Relaxed structures from a DFT study of CHCC adsorbed on Si-terminated CoSi2(111) precovered with 8.1 O per nm²

They can include metastable forms and reference structures, such as a clean host or a free molecule. Learned potentials proposed many of the starting structures, and made any amorphous part.

A slab (C3Co36HO9Si72), relaxed in rev-vdW-DF2 with the first 54 atoms held:
121
Lattice="11.3475 0 0 -5.6737 9.8272 0 0 0 25" pbc="T T F"
Si 0 2.184 6
Si 3.783 2.184 6
Si 7.565 2.184 6
Si -1.891 5.46 6
Si 1.891 5.46 6
Si 5.674 5.46 6
Si -3.782 8.735 6
Si 0 8.735 6
Si 3.783 8.735 6
Co 1.891 1.092 6.772
Co 5.674 1.092 6.772
Co 9.456 1.092 6.772
Co 0 4.368 6.772
Co 3.783 4.368 6.772
Co 7.565 4.368 6.772
Co -1.891 7.643 6.772
Co 1.891 7.643 6.772
Co 5.674 7.643 6.772
Si 0 0 7.544
Si 3.783 0 7.544
Si 7.565 0 7.544
Si -1.891 3.276 7.544
Si 1.891 3.276 7.544
Si 5.674 3.276 7.544
Si -3.783 6.552 7.544
Si 0 6.552 7.544
Si 3.783 6.552 7.544
Si 1.891 1.092 9.088
Si 5.674 1.092 9.088
Si 9.456 1.092 9.088
Si 0 4.368 9.088
Si 3.783 4.368 9.088
Si 7.565 4.368 9.088
Si -1.891 7.643 9.088
Si 1.891 7.643 9.088
Si 5.674 7.643 9.088
Co 0 0 9.861
Co 3.783 0 9.861
Co 7.565 0 9.861
Co -1.891 3.276 9.861
Co 1.891 3.276 9.861
Co 5.674 3.276 9.861
Co -3.783 6.552 9.861
Co 0 6.552 9.861
Co 3.783 6.552 9.861
Si 0 2.184 10.633
Si 3.783 2.184 10.633
Si 7.565 2.184 10.633
Si -1.891 5.46 10.633
Si 1.891 5.46 10.633
Si 5.674 5.46 10.633
Si -3.782 8.735 10.633
Si 0 8.735 10.633
Si 3.783 8.735 10.633
Si 3.819 0.005 12.155
Si 7.629 0.021 12.167
Si -1.857 3.281 12.187
Si 1.878 3.257 12.18
Si 5.727 3.277 12.168
Si 7.559 6.503 12.171
Si 0.007 6.568 12.167
Si 3.763 6.553 12.204
Si 5.688 9.789 12.165
Co 3.814 2.219 12.923
Co -3.758 8.689 12.888
Co 0.069 8.754 12.919
Co 0.007 2.114 12.986
Co 7.625 2.202 13.005
Co 1.831 5.438 12.957
Co 5.654 5.434 12.96
Co -1.87 5.503 12.983
Co 3.81 8.764 13.021
Si 5.726 1.131 13.63
Si 1.954 1.045 13.665
Si -0.045 4.31 13.725
Si -1.834 7.705 13.747
Si 3.72 4.415 13.769
Si 7.581 4.373 13.755
Si 1.944 7.613 13.774
Si 5.679 7.626 13.764
Si 9.443 1.091 13.859
Si -3.799 8.715 15.129
Si 0.094 1.798 15.243
Si 3.764 2.311 15.173
Si 5.634 5.411 15.233
Si 0.16 8.811 15.151
Si 7.595 2.163 15.343
Si 1.611 5.388 15.286
Si -1.88 5.622 15.254
Si 3.865 8.82 15.373
Co 5.539 1.109 15.876
Co 2.171 0.897 15.98
Co -0.33 3.925 16.012
Co 7.497 4.442 16.01
Co 1.889 7.476 16.043
Co 3.518 4.417 16.12
Co 5.785 7.482 16.054
Co -1.796 8.002 16.124
Co 9.513 1.139 16.345
Si 3.852 6.602 16.578
Si 1.724 3.141 16.667
Si 5.669 3.243 16.742
Si -3.523 6.959 17.106
Si -0.058 7.179 17.222
Si 6.701 0.049 17.55
O 1.861 1.885 17.74
O 4.551 3.837 17.741
Si -1.511 4.922 17.718
O 8.105 0.751 17.779
C -1.126 3.157 17.814
O 6.697 8.037 17.846
Si -1.762 9.531 17.769
Si 1.282 0.028 17.894
O 1.152 8.188 17.875
O -3.046 5.558 18.032
C -0.866 1.928 18.123
C 10.847 0.616 18.206
O -0.387 5.979 18.336
O 5.293 0.304 18.481
H 4.436 9.726 18.585
O -2.998 9.654 18.854

A slab (C3Co36HO9Si72), relaxed in rev-vdW-DF2 with the first 54 atoms held:
121
Lattice="11.3475 0 0 -5.6737 9.8272 0 0 0 25" pbc="T T F"
Si 0 2.184 6
Si 3.783 2.184 6
Si 7.565 2.184 6
Si -1.891 5.46 6
Si 1.891 5.46 6
Si 5.674 5.46 6
Si -3.782 8.735 6
Si 0 8.735 6
Si 3.783 8.735 6
Co 1.891 1.092 6.772
Co 5.674 1.092 6.772
Co 9.456 1.092 6.772
Co 0 4.368 6.772
Co 3.783 4.368 6.772
Co 7.565 4.368 6.772
Co -1.891 7.643 6.772
Co 1.891 7.643 6.772
Co 5.674 7.643 6.772
Si 0 0 7.544
Si 3.783 0 7.544
Si 7.565 0 7.544
Si -1.891 3.276 7.544
Si 1.891 3.276 7.544
Si 5.674 3.276 7.544
Si -3.783 6.552 7.544
Si 0 6.552 7.544
Si 3.783 6.552 7.544
Si 1.891 1.092 9.088
Si 5.674 1.092 9.088
Si 9.456 1.092 9.088
Si 0 4.368 9.088
Si 3.783 4.368 9.088
Si 7.565 4.368 9.088
Si -1.891 7.643 9.088
Si 1.891 7.643 9.088
Si 5.674 7.643 9.088
Co 0 0 9.861
Co 3.783 0 9.861
Co 7.565 0 9.861
Co -1.891 3.276 9.861
Co 1.891 3.276 9.861
Co 5.674 3.276 9.861
Co -3.783 6.552 9.861
Co 0 6.552 9.861
Co 3.783 6.552 9.861
Si 0 2.184 10.633
Si 3.783 2.184 10.633
Si 7.565 2.184 10.633
Si -1.891 5.46 10.633
Si 1.891 5.46 10.633
Si 5.674 5.46 10.633
Si -3.782 8.735 10.633
Si 0 8.735 10.633
Si 3.783 8.735 10.633
Si 7.618 0.031 12.169
Si -1.847 3.277 12.191
Si 1.883 3.258 12.182
Si 5.725 3.287 12.189
Si 0.02 6.547 12.174
Si 7.574 6.494 12.174
Si 3.772 6.556 12.199
Si -5.651 9.792 12.168
Si -1.861 9.818 12.154
Co 3.811 2.2 12.893
Co -3.754 8.676 12.887
Co 0.058 8.748 12.907
Co 0.018 2.119 12.986
Co 7.628 2.215 13.003
Co 1.859 5.431 12.992
Co -1.864 5.481 12.988
Co 5.665 5.452 12.966
Co 3.801 8.782 12.997
Si 5.723 1.131 13.629
Si 1.954 1.033 13.664
Si -0.02 4.319 13.742
Si 1.944 7.627 13.743
Si -1.83 7.685 13.739
Si 3.754 4.384 13.757
Si 7.574 4.387 13.783
Si 5.656 7.65 13.753
Si 9.449 1.107 13.855
Si -3.788 8.679 15.128
Si 0.149 8.803 15.139
Si 0.105 1.811 15.243
Si 3.744 2.276 15.152
Si 5.608 5.482 15.249
Si 1.665 5.422 15.342
Si -1.861 5.606 15.264
Si 3.808 8.847 15.342
Si 7.584 2.182 15.354
Co 5.511 1.076 15.866
Co 2.153 0.855 15.981
Co -0.272 3.934 16.022
Co 7.482 4.53 16.049
Co 1.914 7.551 15.983
Co 5.673 7.577 16.032
Co 3.657 4.311 16.089
Co -1.786 7.956 16.114
Co 9.518 1.152 16.344
Si 5.672 3.25 16.573
Si 1.789 3.13 16.654
Si 3.776 6.579 16.797
Si -3.527 6.856 17.047
Si 0.005 7.147 17.206
Si 6.697 0.045 17.546
O 1.928 1.887 17.723
Si -1.46 4.894 17.736
O 8.092 0.77 17.775
C -1.061 3.125 17.796
O 3.718 5.356 17.83
O 6.682 7.918 17.824
Si -1.768 9.459 17.771
O 1.158 8.198 17.89
Si -4.401 9.72 17.852
O -3.004 5.5 18.045
C -0.814 1.891 18.102
C 10.862 0.569 18.182
O -0.347 5.965 18.339
O 5.263 0.309 18.452
H 4.432 9.708 18.578
O -3.023 9.571 18.837

A slab (C3Co36HO9Si72), relaxed in rev-vdW-DF2 with the first 54 atoms held:
121
Lattice="11.3475 0 0 -5.6737 9.8272 0 0 0 25" pbc="T T F"
Si 0 2.184 6
Si 3.783 2.184 6
Si 7.565 2.184 6
Si -1.891 5.46 6
Si 1.891 5.46 6
Si 5.674 5.46 6
Si -3.782 8.735 6
Si 0 8.735 6
Si 3.783 8.735 6
Co 1.891 1.092 6.772
Co 5.674 1.092 6.772
Co 9.456 1.092 6.772
Co 0 4.368 6.772
Co 3.783 4.368 6.772
Co 7.565 4.368 6.772
Co -1.891 7.643 6.772
Co 1.891 7.643 6.772
Co 5.674 7.643 6.772
Si 0 0 7.544
Si 3.783 0 7.544
Si 7.565 0 7.544
Si -1.891 3.276 7.544
Si 1.891 3.276 7.544
Si 5.674 3.276 7.544
Si -3.783 6.552 7.544
Si 0 6.552 7.544
Si 3.783 6.552 7.544
Si 1.891 1.092 9.088
Si 5.674 1.092 9.088
Si 9.456 1.092 9.088
Si 0 4.368 9.088
Si 3.783 4.368 9.088
Si 7.565 4.368 9.088
Si -1.891 7.643 9.088
Si 1.891 7.643 9.088
Si 5.674 7.643 9.088
Co 0 0 9.861
Co 3.783 0 9.861
Co 7.565 0 9.861
Co -1.891 3.276 9.861
Co 1.891 3.276 9.861
Co 5.674 3.276 9.861
Co -3.783 6.552 9.861
Co 0 6.552 9.861
Co 3.783 6.552 9.861
Si 0 2.184 10.633
Si 3.783 2.184 10.633
Si 7.565 2.184 10.633
Si -1.891 5.46 10.633
Si 1.891 5.46 10.633
Si 5.674 5.46 10.633
Si -3.782 8.735 10.633
Si 0 8.735 10.633
Si 3.783 8.735 10.633
Si 7.601 0.079 12.187
Si 1.885 3.22 12.171
Si 5.739 3.306 12.207
Si 9.435 3.259 12.206
Si 0.037 6.504 12.165
Si 3.805 6.538 12.193
Si 7.596 6.493 12.188
Si -1.846 9.822 12.155
Si 5.676 9.785 12.162
Co 3.829 2.205 12.909
Co 1.911 5.379 12.93
Co -3.746 8.692 12.872
Co 0.08 8.714 12.871
Co -0.032 2.113 12.964
Co -1.852 5.47 13.011
Co 5.702 5.49 13.008
Co 3.769 8.76 12.953
Co 7.571 2.227 13.204
Si 1.921 1.067 13.63
Si 5.652 1.053 13.724
Si 0 4.295 13.708
Si 1.941 7.552 13.702
Si -1.843 7.686 13.701
Si 3.825 4.376 13.783
Si 5.667 7.693 13.754
Si 9.444 1.079 13.865
Si 7.598 4.433 13.885
Si 0.161 8.635 15.079
Si -3.749 8.758 15.1
Si 0.025 1.89 15.233
Si 3.774 2.189 15.16
Si 1.827 5.293 15.214
Si 3.671 8.713 15.23
Si -1.811 5.647 15.277
Si 5.768 5.625 15.321
Si 7.443 1.69 15.471
Co 2.016 0.955 15.916
Co -0.054 4.047 15.99
Co 1.864 7.357 16.003
Co 5.286 0.691 16.078
Co 3.778 4.364 16.128
Co 5.592 7.864 16.079
Co -1.761 7.994 16.078
Co 9.437 0.856 16.328
Co 7.702 4.888 16.352
O 7.078 3.009 16.568
Si 3.858 6.568 16.584
Si 1.904 3.153 16.666
Si -3.607 7.02 16.863
Si 5.488 2.632 17.046
Si -0.238 6.93 17.215
C -0.957 2.94 17.432
Si -1.775 4.59 17.621
O 1.934 1.867 17.71
Si 0.985 9.573 17.73
O 8.131 0.352 17.829
O 4.768 3.819 17.814
O 1.096 7.811 17.794
O 6.703 8.024 17.795
C -0.829 1.737 17.926
Si -1.547 9.489 17.868
Si -4.303 9.813 17.878
C 10.931 0.491 18.238
O -0.626 5.694 18.255
H 4.547 9.565 18.592
O -2.906 9.618 18.795
O -0.235 9.606 18.91

A slab (Co36O9Si72), relaxed in rev-vdW-DF2 with the first 54 atoms held:
117
Lattice="11.3475 0 0 -5.6737 9.8272 0 0 0 25" pbc="T T F"
Si 0 2.184 6
Si 3.783 2.184 6
Si 7.565 2.184 6
Si -1.891 5.46 6
Si 1.891 5.46 6
Si 5.674 5.46 6
Si -3.782 8.735 6
Si 0 8.735 6
Si 3.783 8.735 6
Co 1.891 1.092 6.772
Co 5.674 1.092 6.772
Co 9.456 1.092 6.772
Co 0 4.368 6.772
Co 3.783 4.368 6.772
Co 7.565 4.368 6.772
Co -1.891 7.643 6.772
Co 1.891 7.643 6.772
Co 5.674 7.643 6.772
Si 0 0 7.544
Si 3.783 0 7.544
Si 7.565 0 7.544
Si -1.891 3.276 7.544
Si 1.891 3.276 7.544
Si 5.674 3.276 7.544
Si -3.783 6.552 7.544
Si 0 6.552 7.544
Si 3.783 6.552 7.544
Si 1.891 1.092 9.088
Si 5.674 1.092 9.088
Si 9.456 1.092 9.088
Si 0 4.368 9.088
Si 3.783 4.368 9.088
Si 7.565 4.368 9.088
Si -1.891 7.643 9.088
Si 1.891 7.643 9.088
Si 5.674 7.643 9.088
Co 0 0 9.861
Co 3.783 0 9.861
Co 7.565 0 9.861
Co -1.891 3.276 9.861
Co 1.891 3.276 9.861
Co 5.674 3.276 9.861
Co -3.783 6.552 9.861
Co 0 6.552 9.861
Co 3.783 6.552 9.861
Si 0 2.184 10.633
Si 3.783 2.184 10.633
Si 7.565 2.184 10.633
Si -1.891 5.46 10.633
Si 1.891 5.46 10.633
Si 5.674 5.46 10.633
Si -3.782 8.735 10.633
Si 0 8.735 10.633
Si 3.783 8.735 10.633
Si 0.074 6.56 12.137
Si 0.021 0.036 12.183
Si 7.635 0.051 12.174
Si 1.867 3.213 12.175
Si 5.682 3.266 12.21
Si 9.421 3.265 12.201
Si 3.859 6.516 12.192
Si 7.565 6.537 12.177
Si -1.853 9.826 12.153
Co 1.951 5.41 12.901
Co -1.859 5.544 12.903
Co -3.743 8.738 12.898
Co 0.109 8.732 12.87
Co 3.831 8.732 12.932
Co 3.743 2.171 12.969
Co 5.725 5.443 13.024
Co -0.07 2.183 13.156
Co 7.544 2.195 13.157
Si 0.007 4.422 13.509
Si 5.599 1.053 13.717
Si 1.987 7.564 13.682
Si -1.828 7.729 13.675
Si 1.834 1.055 13.781
Si 3.817 4.351 13.787
Si 7.666 4.407 13.802
Si 5.735 7.66 13.752
Si 9.397 1.03 13.857
Si -1.692 5.685 15.148
Si 0.231 8.635 15.069
Si 3.646 2.073 15.239
Si 1.838 5.3 15.2
Si 3.826 8.62 15.186
Si -3.678 8.739 15.154
Si 5.894 5.537 15.325
Si 7.358 1.673 15.405
Si -0.194 1.68 15.473
Co -0.076 3.917 15.674
Co 1.972 7.376 15.989
Co -1.674 7.949 16.048
Co 5.27 0.662 16.079
Co 3.765 4.305 16.106
Co 5.753 7.735 16.091
Co 1.8 0.886 16.155
Co 7.972 4.674 16.2
Co 9.21 0.677 16.261
O 7.041 2.98 16.532
Si 3.938 6.5 16.554
Si 1.775 3.235 16.72
Si -3.445 6.78 16.799
Si 5.455 2.607 17.032
Si -0.111 7.003 17.225
Si -1.335 4.5 17.383
Si 1.024 9.647 17.731
O 8.182 0.448 17.831
O 1.851 2.036 17.791
O 4.728 3.783 17.806
O 1.224 7.902 17.769
Si -1.51 9.434 17.846
O 6.848 7.525 17.911
O -0.449 5.714 18.197
Si -4.467 9.255 18.302
O -2.861 9.436 18.769
O -0.202 9.616 18.901
